Relaxed point defects in Li2In2BeMg3Te8 (P1)

Each is one defect in a periodic cell, named by the atoms that it adds and removes. Nearby atoms may have rearranged, and its site needn't be the most stable one. Unless it was free, the lattice is the bulk crystal's, which may come from another functional.

Mg in place of one Te atom (Be3In6Li6Mg10Te23, charge -2), relaxed in r2SCAN+rVV10:
48
Lattice="0.0235 7.7078 -7.3126 8.9769 0.0228 -7.3177 -8.9575 -7.6948 -7.2698" pbc="T T T"
Te -0.02 -1.333 -19.289
In 0.207 1.254 -18.238
Te 4.619 2.351 -15.689
Te 2.054 -2.945 -15.505
Te 0.14 -6.467 -15.352
Te -4.676 1.351 -15.424
Te 0.451 1.394 -15.429
Te -2.166 -2.424 -15.314
Mg -2.126 2.473 -14.77
Be 2.398 2.873 -14.703
Mg -2.199 -5.084 -14.462
In -4.619 -1.317 -14.512
Li 0.176 -1.242 -14.537
In 3.866 -0.611 -14.354
Te 2.502 2.493 -12.181
Te 2.332 -5.153 -12.133
Te -2.123 2.423 -11.925
Te 6.752 2.546 -11.898
Te 0.141 -1.3 -11.791
Te -4.505 -1.312 -11.678
Te 4.491 6.423 -11.698
Te -2.193 -5.139 -11.638
Te 4.672 -1.457 -11.188
Li -4.514 -6.444 -10.856
Mg -6.795 -2.713 -10.898
Li -4.472 1.337 -10.889
In 0.287 1.357 -10.926
Mg 2.332 4.984 -10.913
Mg -2.144 -2.491 -10.784
Li 4.56 1.259 -10.773
Mg 6.728 5.139 -10.823
Mg 2.273 -2.751 -10.657
Mg -2.826 4.728 -9.259
Te 0.402 1.355 -8.127
Te 4.385 1.509 -8.058
Te 2.092 4.924 -8.103
Te -2.537 -2.474 -7.987
Te 1.891 -2.567 -7.942
Li -0.378 6.135 -7.542
Be -6.802 -5.215 -7.309
In 4.663 -1.429 -7.339
Be 2.36 2.593 -7.302
Mg -1.642 3.128 -7.307
Li -0.189 -1.148 -7.219
Mg -2.247 -2.582 -5.236
Te 2.321 2.478 -4.8
Te 0.033 -1.325 -4.415
In 0.075 1.347 -3.577

Mg in place of one Te atom (Be3In6Li6Mg10Te23, charge +3, atomic moments summing to 0.6 μB), relaxed in r2SCAN+rVV10:
48
Lattice="0.0235 7.7078 -7.3126 8.9769 0.0228 -7.3177 -8.9575 -7.6948 -7.2698" pbc="T T T"
Te 0.083 -1.326 -19.232
In 0.216 1.316 -18.472
Te 0.565 1.319 -15.569
Te 6.723 5.463 -15.62
Te 0.286 -6.206 -15.457
Te 2.162 -2.612 -15.465
Te -2.387 -2.471 -15.42
Mg -2.008 2.412 -14.843
Li -0.221 -1.264 -14.699
Mg -2.183 -5.131 -14.64
In -4.699 -1.171 -14.531
Be 1.726 3.1 -14.483
Mg 2.282 -0.267 -13.613
Te 2.359 2.576 -12.252
Te 2.379 -5.044 -12.183
Te 4.441 -1.106 -11.989
Te -2.211 2.671 -12.019
Te -2.22 -5.261 -11.862
Te 0.103 -1.14 -11.937
Te 6.815 2.592 -11.867
Te 4.516 6.448 -11.762
Te -4.458 -1.172 -11.739
Mg -2.213 -2.62 -11.149
Li -4.414 1.408 -11.115
Mg -6.649 -2.634 -10.967
Li 4.56 1.441 -10.96
Li -4.51 -6.399 -10.915
Mg 2.295 -2.578 -10.933
In 0.058 1.515 -10.933
Mg 2.275 5.142 -10.922
Mg 6.789 5.184 -10.887
Te -1.913 -2.639 -8.397
Te 4.358 1.461 -8.258
Te -4.668 -6.225 -8.199
Te 2.193 -2.575 -8.188
Te 0.381 1.455 -8.174
Te 2.124 4.947 -8.162
Be 2.404 2.631 -7.361
Li 0.064 6.601 -7.38
Be -6.736 -5.02 -7.336
Li 0.017 -1.102 -7.327
In 4.395 -1.128 -7.195
Mg -1.332 3.253 -7.033
In -4.249 -3.013 -6.904
Te 2.41 2.562 -4.884
Te 0.082 -1.238 -4.649
Mg -2.195 -2.418 -3.724
In 0.21 1.362 -3.665

Mg in place of one Te atom (Be3In6Li6Mg10Te23, charge -1, atomic moments summing to 0.3 μB), relaxed in r2SCAN+rVV10:
48
Lattice="0.0235 7.7078 -7.3126 8.9769 0.0228 -7.3177 -8.9575 -7.6948 -7.2698" pbc="T T T"
Te -0.017 -1.303 -19.279
In 0.187 1.287 -18.229
Te 4.564 2.191 -15.736
Te 2.024 -2.968 -15.518
Te -4.679 1.359 -15.397
Te 0.439 1.446 -15.418
Te 0.133 -6.459 -15.346
Te -2.172 -2.41 -15.288
Mg -2.144 2.506 -14.736
Be 2.397 2.878 -14.689
Li 0.185 -1.213 -14.559
Mg -2.207 -5.078 -14.462
In -4.616 -1.302 -14.484
In 3.853 -0.744 -14.392
Te 2.512 2.497 -12.183
Te 2.307 -5.125 -12.124
Te -2.127 2.515 -11.853
Te 0.105 -1.264 -11.806
Te 6.746 2.574 -11.827
Te -4.522 -1.313 -11.669
Te 4.525 6.449 -11.721
Te -2.214 -5.134 -11.643
Te 4.641 -1.44 -11.255
Li -4.486 1.318 -11.007
Mg -6.81 -2.707 -10.908
In 0.285 1.382 -10.928
Mg 2.375 4.987 -10.93
Li -4.509 -6.427 -10.826
Mg -2.162 -2.489 -10.801
Li 4.557 1.258 -10.761
Mg 6.75 5.183 -10.787
Mg 2.223 -2.702 -10.7
Mg -3.119 4.521 -9.406
Te 0.343 1.425 -8.119
Te 4.387 1.45 -8.052
Te 2.142 4.883 -8.116
Te -2.441 -2.452 -7.998
Te 2.116 -2.514 -7.947
Li -0.291 6.203 -7.517
Be -6.811 -5.223 -7.293
In 4.875 -1.395 -7.305
Be 2.359 2.563 -7.276
Mg -1.91 2.869 -7.261
Li -0.041 -1.154 -7.202
Mg -2.216 -2.505 -5.262
Te 2.337 2.481 -4.793
Te 0.057 -1.327 -4.375
In 0.099 1.353 -3.568

Be in place of one Te atom (Be4In6Li6Mg9Te23, charge +2), relaxed in r2SCAN+rVV10:
48
Lattice="0.0235 7.7078 -7.3126 8.9769 0.0228 -7.3177 -8.9575 -7.6948 -7.2698" pbc="T T T"
Te -0.184 -1.335 -19.416
In -0.005 1.412 -18.344
Mg -2.101 -2.45 -17.611
Te 2.136 -2.768 -15.555
Te 4.289 1.501 -15.601
Te 0.119 -6.226 -15.526
Te 0.228 1.426 -15.544
Te -2.094 -2.447 -14.977
Mg -2.28 2.467 -14.702
Be 2.259 2.632 -14.736
Mg -2.356 -5.204 -14.534
In -4.581 -1.244 -14.455
Li 0.247 -1.107 -14.431
Be 6.613 5.235 -12.947
Te 2.308 2.528 -12.252
Te 2.199 -5.142 -12.223
Te 4.515 -1.194 -11.884
Te -2.289 2.494 -11.886
Te 6.692 2.857 -11.943
Te 4.725 6.339 -11.763
Te -2.416 -5.129 -11.74
Te 0.08 -1.264 -11.713
Te -4.595 -1.208 -11.666
Mg -6.817 -2.675 -11.041
Li -4.624 1.392 -11.016
In 0.108 1.403 -10.979
Li 4.419 1.366 -10.956
Mg 2.394 4.986 -11.033
Li -4.572 -6.497 -10.895
Mg 2.341 -2.656 -10.931
Mg -2.25 -2.486 -10.888
Te -4.773 -6.347 -8.19
Te 4.357 1.113 -8.198
Te 0.115 1.653 -8.176
Te 2.381 4.768 -8.24
Te 2.393 -2.731 -8.14
Te -2.202 -2.461 -8.039
Li 0.32 6.469 -7.62
In 4.97 -1.685 -7.496
Mg -2.361 2.802 -7.471
Be -6.784 -5.127 -7.37
In -4.677 -1.205 -7.372
Li 0.242 -1.053 -7.404
Be 2.329 2.441 -7.367
Mg -2.109 -2.525 -5.048
Te 2.388 2.525 -4.905
Te 0.213 -1.189 -4.601
In 0.114 1.455 -3.757

Be in place of one Te atom (Be4In6Li6Mg9Te23, charge +4), relaxed in r2SCAN+rVV10:
48
Lattice="0.0235 7.7078 -7.3126 8.9769 0.0228 -7.3177 -8.9575 -7.6948 -7.2698" pbc="T T T"
Te 0.065 -1.15 -19.205
In 0.126 1.461 -18.217
Te 0.151 -6.187 -15.516
Te 2.044 -2.821 -15.51
Te -2.254 -2.421 -15.494
Te 4.334 1.391 -15.496
Te 0.304 1.526 -15.408
Li 0.036 -1.116 -14.718
Be 2.279 2.726 -14.684
In -4.583 -1.229 -14.505
Mg -2.224 2.43 -14.486
Mg -2.135 -4.956 -14.416
Be 4.532 1.282 -13.018
Te 2.301 -5.044 -12.154
Te 2.553 2.642 -12.226
Te 6.635 2.574 -12.159
Te 0.116 -1.17 -11.976
Te 4.636 -0.985 -12.005
Te -2.278 -5.088 -11.68
Te -4.398 -1.157 -11.709
Te -2.089 2.8 -11.656
Te 4.604 6.614 -11.585
Li -4.425 1.463 -11.211
Mg 2.367 -2.484 -11.146
In 0.254 1.411 -11.083
Mg -6.687 -2.483 -10.964
Mg -2.104 -2.463 -10.969
Mg 6.852 5.191 -10.984
Li -4.614 -6.186 -10.801
Mg 2.431 5.13 -10.826
Li 4.569 1.436 -10.542
Te 2.534 -2.764 -8.355
Te 0.448 1.441 -8.289
Te -4.689 -6.275 -8.088
Te -2.181 -2.548 -8.092
Te 2.116 5.011 -8.113
Te 4.334 1.602 -7.968
Li 0.287 -1.256 -7.723
Mg -2.043 2.186 -7.585
In -4.691 -1.458 -7.545
Be -6.726 -5.147 -7.309
Be 2.272 2.757 -7.255
Li 0.191 6.688 -7.273
In 3.764 -0.834 -6.835
Mg -1.882 -2.307 -5.207
Te 0.509 -1.106 -4.91
Te 2.259 2.707 -4.822
In 0.109 1.389 -3.723

Be in place of one Te atom (Be4In6Li6Mg9Te23, charge -2), loosely relaxed in r2SCAN+rVV10:
48
Lattice="0.0235 7.7078 -7.3126 8.9769 0.0228 -7.3177 -8.9575 -7.6948 -7.2698" pbc="T T T"
Te 0.026 -1.324 -19.296
In 0.181 1.297 -18.285
Be 5.422 4.767 -16.211
Te 4.447 2.5 -15.813
Te 2.144 -2.844 -15.502
Te 0.388 1.433 -15.475
Te 0.146 -6.347 -15.442
Te -2.199 -2.438 -15.431
Mg -2.101 2.665 -14.729
Be 2.265 2.93 -14.675
In -4.6 -1.243 -14.572
Li 0.151 -1.232 -14.592
Mg -2.252 -5.086 -14.548
In 4.15 -0.784 -14.207
Te 2.331 -5.162 -12.168
Te 2.535 2.472 -12.202
Te 6.767 2.553 -12.122
Te -2.002 2.389 -11.952
Te -2.2 -5.129 -11.751
Te 0.273 -1.428 -11.846
Te -4.451 -1.292 -11.767
Te 4.535 6.492 -11.74
Te 4.854 -1.706 -11.038
In 0.329 1.212 -11.019
Li -4.396 1.356 -11.005
Mg 2.371 5.011 -11.018
Li -4.494 -6.367 -10.874
Mg -6.714 -2.672 -10.912
Li 4.624 1.07 -10.9
Mg 6.746 5.093 -10.943
Mg -2.098 -2.488 -10.82
Mg 2.387 -2.815 -10.551
Mg -1.619 4.724 -10.46
Te 0.298 1.475 -8.199
Te 2.16 4.916 -8.192
Te -4.668 -6.281 -8.136
Te -2.502 -2.422 -8.113
Te 4.347 1.417 -8.147
Te 1.746 -2.478 -7.871
Mg -1.89 3.204 -7.652
Li -0.189 6.314 -7.519
Be 2.342 2.579 -7.362
Be -6.776 -5.135 -7.343
In 4.467 -1.419 -7.301
Li -0.395 -1.045 -7.202
Te 2.345 2.523 -4.865
Te 0.064 -1.297 -4.491
In 0.085 1.376 -3.679

Be in place of one Te atom (Be4In6Li6Mg9Te23, charge +1, atomic moments summing to 0.5 μB), relaxed in r2SCAN+rVV10:
48
Lattice="0.0235 7.7078 -7.3126 8.9769 0.0228 -7.3177 -8.9575 -7.6948 -7.2698" pbc="T T T"
Te -0.161 -1.385 -19.389
In 0.027 1.346 -18.35
Mg -2.158 -2.524 -17.681
Te 0.13 -6.243 -15.458
Te 2.135 -2.758 -15.523
Te 0.267 1.437 -15.542
Te 4.359 1.538 -15.53
Te -2.148 -2.373 -15.027
Mg -2.255 2.465 -14.717
Be 2.296 2.665 -14.729
Mg -2.369 -5.134 -14.572
In -4.646 -1.207 -14.452
Li 0.214 -1.098 -14.44
Be 6.676 5.165 -13.102
Te 2.238 -5.164 -12.199
Te 2.308 2.511 -12.235
Te 4.76 6.262 -11.954
Te 4.497 -1.226 -11.861
Te -2.288 2.474 -11.901
Te -2.369 -5.153 -11.758
Te 6.724 2.7 -11.792
Te 0.069 -1.263 -11.721
Te -4.596 -1.223 -11.654
Li -4.529 -6.585 -10.964
Mg -6.811 -2.72 -11.018
Li 4.42 1.349 -10.954
Mg 2.454 4.974 -11.018
Mg 2.306 -2.68 -10.901
Mg -2.246 -2.513 -10.89
Li -4.597 1.375 -10.942
In 0.107 1.408 -10.941
Te -4.767 -6.322 -8.229
Te 4.26 1.367 -8.236
Te 2.231 4.913 -8.211
Te 2.431 -2.715 -8.141
Te 0.122 1.632 -8.139
Te -2.207 -2.451 -8.027
In 5.119 -1.525 -7.811
Li -0.04 6.389 -7.634
Li 0.293 -1.077 -7.385
Be 2.283 2.572 -7.365
Be -6.77 -5.131 -7.345
In -4.676 -1.174 -7.346
Mg -2.272 2.921 -7.33
Mg -2.114 -2.533 -5.029
Te 2.367 2.48 -4.881
Te 0.236 -1.242 -4.576
In 0.111 1.382 -3.681

Be in place of one Te atom (Be4In6Li6Mg9Te23, charge +3, atomic moments summing to 0.5 μB), relaxed in r2SCAN+rVV10:
48
Lattice="0.0235 7.7078 -7.3126 8.9769 0.0228 -7.3177 -8.9575 -7.6948 -7.2698" pbc="T T T"
Te 0.065 -1.192 -19.212
In 0.134 1.424 -18.234
Te 0.15 -6.148 -15.543
Te 2.073 -2.822 -15.543
Te -2.184 -2.346 -15.451
Te 4.349 1.358 -15.511
Te 0.306 1.5 -15.427
Li 0.111 -1.112 -14.675
Be 2.227 2.79 -14.743
In -4.568 -1.209 -14.536
Mg -2.207 2.442 -14.527
Mg -2.148 -4.912 -14.445
Be 4.511 1.304 -13.036
Te 2.528 2.672 -12.264
Te 2.293 -5.058 -12.18
Te 6.644 2.558 -12.167
Te 4.539 -0.978 -12.025
Te 0.108 -1.192 -11.949
Te -2.257 -5.094 -11.693
Te -4.411 -1.177 -11.717
Te -2.102 2.727 -11.7
Te 4.637 6.584 -11.598
Li -4.446 1.443 -11.197
In 0.277 1.406 -11.072
Mg -6.682 -2.55 -11.004
Mg -2.116 -2.474 -10.951
Mg 2.315 -2.538 -11.044
Mg 6.831 5.183 -10.948
Li -4.556 -6.263 -10.802
Mg 2.5 5.148 -10.787
Li 4.55 1.47 -10.575
Te 2.83 -2.817 -8.362
Te 0.496 1.423 -8.284
Te -4.685 -6.246 -8.097
Te -2.119 -2.528 -8.069
Te 2.079 5.081 -8.083
Te 4.409 1.704 -8.039
Li 0.463 -1.358 -7.688
In -4.653 -1.447 -7.573
Mg -2.019 2.139 -7.588
Be -6.729 -5.142 -7.328
Be 2.36 2.809 -7.322
Li 0.08 6.718 -7.298
In 3.236 -0.506 -6.635
Mg -2.013 -2.339 -5.128
Te 2.304 2.632 -4.865
Te 0.395 -1.211 -4.777
In 0.104 1.366 -3.75

Be in place of one Te atom (Be4In6Li6Mg9Te23, charge -1, atomic moments summing to 0.4 μB), loosely relaxed in r2SCAN+rVV10:
48
Lattice="0.0235 7.7078 -7.3126 8.9769 0.0228 -7.3177 -8.9575 -7.6948 -7.2698" pbc="T T T"
Te 0.035 -1.335 -19.254
In 0.159 1.295 -18.271
Be 5.076 4.687 -16.343
Te 4.4 2.373 -15.875
Te 2.213 -2.832 -15.481
Te 0.377 1.447 -15.464
Te 0.138 -6.284 -15.449
Te -2.134 -2.433 -15.396
Mg -2.128 2.665 -14.745
Be 2.257 2.903 -14.675
Li 0.221 -1.218 -14.608
Mg -2.271 -5.071 -14.517
In -4.527 -1.24 -14.546
In 4.203 -0.795 -14.263
Te 2.303 -5.173 -12.178
Te 2.527 2.467 -12.209
Te 6.721 2.543 -12.052
Te -2.047 2.35 -11.96
Te 0.212 -1.388 -11.855
Te -2.221 -5.129 -11.724
Te -4.452 -1.318 -11.749
Te 4.569 6.487 -11.75
Te 4.74 -1.7 -11.108
Li -4.443 1.311 -11.098
In 0.313 1.245 -11.008
Mg 2.406 4.994 -11.017
Li -4.506 -6.372 -10.863
Mg -6.709 -2.687 -10.892
Li 4.584 1.082 -10.889
Mg 6.762 5.093 -10.893
Mg -2.112 -2.495 -10.772
Mg -1.787 4.771 -10.701
Mg 2.257 -2.82 -10.631
Te 0.228 1.601 -8.199
Te 2.268 4.885 -8.197
Te -4.676 -6.288 -8.133
Te -2.382 -2.39 -8.051
Te 4.348 1.372 -8.137
Te 1.903 -2.462 -7.896
Mg -2.099 3.109 -7.539
Li 0.197 6.486 -7.389
Be -6.767 -5.126 -7.347
In 4.636 -1.403 -7.264
Be 2.34 2.56 -7.333
Li -0.257 -0.991 -7.208
Te 2.337 2.509 -4.854
Te 0.093 -1.318 -4.475
In 0.078 1.368 -3.681

Be in place of one In atom (Be4In5Li6Mg9Te24, charge -1), relaxed in r2SCAN+rVV10:
48
Lattice="0.0235 7.7078 -7.3126 8.9769 0.0228 -7.3177 -8.9575 -7.6948 -7.2698" pbc="T T T"
Te 0.07 -0.996 -19.039
Be 0.139 1.372 -18.282
Te 0.257 1.482 -15.744
Te 4.32 1.4 -15.512
Te 6.787 5.257 -15.476
Te 0.223 -6.276 -15.426
Te 2.189 -2.814 -15.422
Te -2.195 -2.506 -15.424
Te -4.664 1.404 -15.434
Li 0.099 -1.091 -14.705
Mg -2.135 2.533 -14.688
Be 2.234 2.545 -14.711
Mg -2.204 -5.135 -14.453
In -4.546 -1.272 -14.548
Te 2.303 2.534 -12.202
Te 2.1 -5.286 -12.041
Te 0.046 -1.283 -11.93
Te -2.251 2.521 -11.864
Te -4.444 -1.315 -11.754
Te 4.453 -1.273 -11.791
Te 6.736 2.594 -11.824
Te 4.476 6.451 -11.794
Te -2.015 -5.316 -11.696
Mg -2.164 -2.669 -10.956
Mg 2.227 -2.74 -11.007
Li -4.587 1.298 -10.977
In 0.103 1.323 -10.965
Mg 2.257 5.036 -10.974
Mg 6.841 5.253 -10.954
Li -4.442 -6.341 -10.91
Mg -6.78 -2.56 -10.921
Li 4.441 1.321 -10.946
Te 2.204 -2.792 -8.189
Te -2.208 -2.485 -8.163
Te 4.316 1.419 -8.169
Te 2.195 4.92 -8.166
Te 0.233 1.446 -8.144
Li 0.089 -1.212 -7.35
In -4.587 -1.303 -7.281
In 4.376 -1.269 -7.283
Mg -2.244 2.577 -7.299
Be 2.286 2.59 -7.31
Be -6.73 -5.173 -7.182
Li 0.094 6.492 -7.184
Te 2.326 2.592 -4.825
Te 0.03 -1.275 -4.601
Mg -2.224 -2.567 -3.637
In 0.119 1.347 -3.639

In in place of one Te atom (Be3In7Li6Mg9Te23, charge +1), relaxed in r2SCAN+rVV10:
48
Lattice="0.0235 7.7078 -7.3126 8.9769 0.0228 -7.3177 -8.9575 -7.6948 -7.2698" pbc="T T T"
Te -0.005 -1.246 -19.223
In 0.15 1.358 -18.251
In 5.416 4.371 -16.594
Te 0.137 -6.233 -15.36
Te 2.1 -2.806 -15.432
Te 4.355 1.37 -15.431
Te 0.327 1.453 -15.447
Te -2.192 -2.348 -15.277
Mg -2.228 2.43 -14.783
Be 2.33 2.647 -14.606
Mg -2.316 -5.015 -14.518
In -4.639 -1.243 -14.493
Li 0.114 -1.13 -14.492
Te 2.348 -5.126 -12.098
Te 2.405 2.555 -12.128
Te -2.216 2.416 -11.971
Te 0.088 -1.241 -11.763
Te -2.254 -5.125 -11.703
Te 4.577 -1.304 -11.68
Te -4.509 -1.238 -11.679
Te 6.687 2.659 -11.748
Te 4.504 6.525 -11.686
Li -4.558 -6.348 -10.868
Mg -6.771 -2.605 -10.919
Mg -2.196 -2.501 -10.891
Li -4.505 1.32 -10.896
In 0.176 1.413 -10.946
Mg 2.367 5.046 -10.895
Mg 2.235 -2.664 -10.841
Li 4.48 1.32 -10.795
Mg 6.734 5.296 -10.767
Te -4.773 -6.305 -8.149
Te 2.548 -2.742 -8.081
Te 4.288 1.449 -8.092
Te 0.244 1.514 -8.134
Te 2.122 4.931 -8.108
Te -2.191 -2.47 -8.008
Li -0.083 6.489 -7.385
Li 0.357 -1.144 -7.3
Be 2.293 2.627 -7.254
Be -6.759 -5.145 -7.246
In -4.712 -1.341 -7.217
In 5.206 -1.185 -7.146
Mg -2.196 2.307 -7.132
Mg -2.042 -2.585 -5.111
Te 2.302 2.582 -4.787
Te 0.181 -1.2 -4.528
In 0.08 1.434 -3.581

In in place of one Te atom (Be3In7Li6Mg9Te23, charge +3), relaxed in r2SCAN+rVV10:
48
Lattice="0.0235 7.7078 -7.3126 8.9769 0.0228 -7.3177 -8.9575 -7.6948 -7.2698" pbc="T T T"
Te -0.051 -1.24 -19.21
In 0.079 1.412 -18.206
Te 4.255 1.418 -15.562
Te 1.959 -2.836 -15.497
Te 0.072 -6.247 -15.45
Te -2.217 -2.481 -15.432
Te 0.221 1.521 -15.412
Mg -2.297 2.559 -14.654
Li -0.005 -1.105 -14.551
Be 2.296 2.593 -14.583
In -4.523 -1.252 -14.549
Mg -2.292 -5.068 -14.422
Li -7.748 -0.607 -14.136
Te 2.258 -5.165 -12.174
Te 2.361 2.609 -12.144
Te 6.77 2.579 -12.084
Te 4.464 -1.132 -11.864
Te -2.313 2.505 -11.854
Te 0.043 -1.254 -11.811
Te -4.538 -1.247 -11.759
Te -2.319 -5.095 -11.654
Te 4.488 6.471 -11.705
Mg 2.305 -2.636 -11.054
In 0.11 1.409 -11.063
Mg -6.783 -2.615 -10.952
Li -4.597 1.312 -10.973
Li 4.486 1.414 -10.952
Mg 2.204 5.081 -10.952
Li -4.568 -6.358 -10.869
Mg -2.232 -2.453 -10.853
Mg 6.736 5.12 -10.905
Te 2.379 -2.837 -8.256
Te -4.785 -6.294 -8.172
Te 4.279 1.471 -8.2
Te 0.16 1.615 -8.219
Te 2.18 4.894 -8.158
Te -2.338 -2.246 -7.979
Li 0.292 -1.162 -7.567
In -1.295 4.525 -7.419
Be -6.831 -5.155 -7.317
In -4.984 -1.239 -7.331
Be 2.248 2.591 -7.261
In 4.022 -1.018 -7.067
Mg -2.279 0.835 -7.012
Mg -2.179 -2.526 -4.9
Te 0.156 -1.14 -4.774
Te 2.324 2.569 -4.828
In 0.098 1.411 -3.642

In in place of one Te atom (Be3In7Li6Mg9Te23, charge -1), relaxed in r2SCAN+rVV10:
48
Lattice="0.0235 7.7078 -7.3126 8.9769 0.0228 -7.3177 -8.9575 -7.6948 -7.2698" pbc="T T T"
Te -0.05 -1.258 -19.165
In 0.491 1.423 -18.223
Te 2.194 -2.772 -15.59
Te 0.252 -6.274 -15.502
Te 6.768 5.256 -15.522
Te -2.182 -2.49 -15.365
Te 4.252 1.427 -15.381
Te 0.215 1.392 -15.309
In -4.561 -1.233 -14.602
Mg -2.233 2.571 -14.645
Mg -2.188 -5.141 -14.493
Li 0.133 -1.237 -14.493
Be 2.213 2.557 -14.476
In 2.359 -4.904 -12.518
Te 2.286 2.533 -12.025
Te 6.656 2.552 -11.865
Te -4.562 -1.079 -11.799
Te 4.539 -1.116 -11.772
Te -2.365 2.458 -11.832
Te -2.142 -5.143 -11.746
Te 0.226 -1.484 -11.741
Te 4.492 6.412 -11.723
Li -4.454 -6.366 -11.092
Mg -6.774 -2.605 -11.072
Mg -2.261 -2.507 -10.994
In 0.052 1.211 -10.999
Mg 2.219 5.069 -10.929
Mg 6.779 5.121 -10.871
Li 4.44 1.386 -10.845
Mg 2.608 -2.803 -10.719
Li -4.617 1.468 -10.715
Te -4.617 -6.341 -8.36
Te -2.267 -2.468 -8.185
Te 0.194 1.447 -8.166
Te 4.319 1.376 -8.117
Te 2.198 4.902 -8.141
Te 2.182 -2.798 -7.986
Be -6.637 -5.185 -7.582
Li 0.026 -1.183 -7.386
Be 2.263 2.549 -7.317
Mg -2.253 2.594 -7.32
Li 0.086 6.49 -7.278
In -4.632 -1.312 -7.242
In 4.403 -1.301 -7.19
Te 2.267 2.512 -4.856
Te 0.011 -1.333 -4.657
Mg -2.242 -2.592 -3.682
In 0.014 1.281 -3.69

In in place of one Te atom (Be3In7Li6Mg9Te23, charge -3), relaxed in r2SCAN+rVV10:
48
Lattice="0.0235 7.7078 -7.3126 8.9769 0.0228 -7.3177 -8.9575 -7.6948 -7.2698" pbc="T T T"
Te 0.14 -1.285 -18.825
In 0.173 1.389 -18.11
Te 4.067 1.225 -15.683
Te -2.142 -2.661 -15.608
Te 2.309 -2.89 -15.375
Te -4.672 1.38 -15.346
Te 0.168 1.42 -15.285
Te 0.274 -6.327 -15.024
In 7.3 5.24 -14.938
In -4.456 -1.391 -14.721
Li 0.105 -1.311 -14.747
Mg -2.267 2.613 -14.563
Be 2.256 2.614 -14.607
Mg -2.228 -5.243 -14.458
Te 6.288 3.103 -12.937
Te 2.448 2.585 -12.136
Te 0.102 -1.358 -11.96
Te 2.401 -5.066 -11.914
Te -4.437 -1.424 -11.88
Te -2.212 2.369 -11.777
Te 4.33 6.649 -11.693
Te -2.274 -5.177 -11.629
Te 4.596 -1.247 -11.611
Mg 6.59 5.182 -11.173
Li -4.527 1.09 -11.033
In 0.283 1.273 -10.996
Li 4.724 1.491 -11.027
Mg 2.132 5.184 -10.995
Mg -6.612 -2.823 -10.886
Li -4.73 -6.246 -10.812
Mg -2.144 -2.533 -10.838
Mg 2.3 -2.542 -10.747
Mg -2.188 4.912 -10.517
Mg -2.396 2.568 -8.406
Te 0.246 1.373 -8.217
Te 4.297 1.456 -8.232
Te 2.191 4.944 -8.175
Te -2.173 -2.423 -8.055
Te 2.136 -2.755 -8.011
In 4.689 -1.365 -7.304
Be 2.311 2.611 -7.331
In -4.571 -1.298 -7.094
Be -6.725 -5.182 -7.046
Li 0.091 -1.186 -6.995
Li 0.522 6.594 -6.868
Te 2.111 2.476 -4.881
Te -0.204 -1.228 -4.291
In -0.565 1.746 -3.488

In in place of one Te atom (Be3In7Li6Mg9Te23, charge +2, atomic moments summing to 0.5 μB), relaxed in r2SCAN+rVV10:
48
Lattice="0.0235 7.7078 -7.3126 8.9769 0.0228 -7.3177 -8.9575 -7.6948 -7.2698" pbc="T T T"
Te 0.055 -1.245 -19.214
In 0.153 1.362 -18.232
In 5.421 4.467 -16.568
Te 0.179 -6.216 -15.368
Te 2.122 -2.815 -15.417
Te 0.293 1.441 -15.422
Te 4.325 1.41 -15.447
Te -2.165 -2.401 -15.331
Mg -2.243 2.436 -14.681
Be 2.282 2.62 -14.59
Mg -2.254 -5.036 -14.481
In -4.556 -1.26 -14.471
Li 0.115 -1.149 -14.536
Te 2.352 -5.133 -12.094
Te 2.396 2.56 -12.134
Te 0.032 -1.199 -11.816
Te -2.241 2.512 -11.837
Te -2.251 -5.135 -11.69
Te 4.566 -1.273 -11.686
Te -4.465 -1.247 -11.674
Te 6.705 2.611 -11.736
Te 4.557 6.486 -11.717
Mg 2.192 -2.624 -10.976
Li -4.535 -6.367 -10.857
Mg -6.721 -2.607 -10.901
Mg -2.177 -2.52 -10.868
Li -4.529 1.293 -10.905
In 0.169 1.426 -10.934
Mg 2.38 5.036 -10.9
Li 4.464 1.325 -10.841
Mg 6.817 5.243 -10.819
Te 2.321 -2.78 -8.174
Te -4.736 -6.327 -8.138
Te 0.26 1.517 -8.127
Te 4.304 1.474 -8.132
Te 2.226 4.899 -8.121
Te -2.206 -2.474 -7.991
Li 0.247 -1.121 -7.311
Li 0.239 6.564 -7.322
Be -6.717 -5.158 -7.237
In -4.71 -1.33 -7.241
In 4.571 -1.151 -7.17
Be 2.291 2.618 -7.225
Mg -2.195 2.187 -7.095
Mg -2.023 -2.517 -5.108
Te 2.342 2.579 -4.779
Te 0.233 -1.187 -4.543
In 0.121 1.429 -3.579

In in place of one Te atom (Be3In7Li6Mg9Te23, charge -2, atomic moments summing to 0.5 μB), relaxed in r2SCAN+rVV10:
48
Lattice="0.0235 7.7078 -7.3126 8.9769 0.0228 -7.3177 -8.9575 -7.6948 -7.2698" pbc="T T T"
Te 0.107 -1.254 -18.936
In 0.15 1.385 -18.095
Te -2.136 -2.635 -15.59
Te 4.072 1.218 -15.642
Te 2.295 -2.868 -15.382
Te -4.682 1.381 -15.333
Te 0.175 1.439 -15.279
Te 0.226 -6.266 -15.201
In 7.254 5.177 -14.959
In -4.475 -1.392 -14.708
Li 0.113 -1.287 -14.729
Be 2.264 2.62 -14.59
Mg -2.253 -5.208 -14.453
Mg -2.277 2.604 -14.524
Te 6.428 3.041 -12.874
Te 2.418 2.603 -12.115
Te 2.347 -5.084 -11.962
Te -4.444 -1.41 -11.872
Te 0.102 -1.366 -11.95
Te -2.212 2.379 -11.71
Te -2.279 -5.178 -11.641
Te 4.588 -1.233 -11.61
Te 4.321 6.641 -11.611
Mg 6.6 5.196 -11.131
Li -4.574 1.104 -11.024
In 0.287 1.24 -10.976
Li 4.687 1.501 -11
Mg 2.113 5.179 -10.959
Mg -6.645 -2.762 -10.89
Li -4.704 -6.23 -10.78
Mg 2.304 -2.566 -10.761
Mg -2.156 -2.537 -10.837
Mg -2.166 4.948 -10.57
Mg -2.371 2.477 -8.397
Te 0.258 1.338 -8.196
Te 4.289 1.428 -8.188
Te 2.168 4.924 -8.156
Te -2.164 -2.445 -8.05
Te 2.229 -2.751 -8.01
Be 2.283 2.596 -7.316
In 4.71 -1.33 -7.17
Be -6.752 -5.176 -7.104
In -4.555 -1.326 -7.098
Li 0.124 -1.233 -7.055
Li 0.486 6.654 -6.984
Te 2.137 2.494 -4.856
Te -0.192 -1.2 -4.35
In -0.438 1.698 -3.622
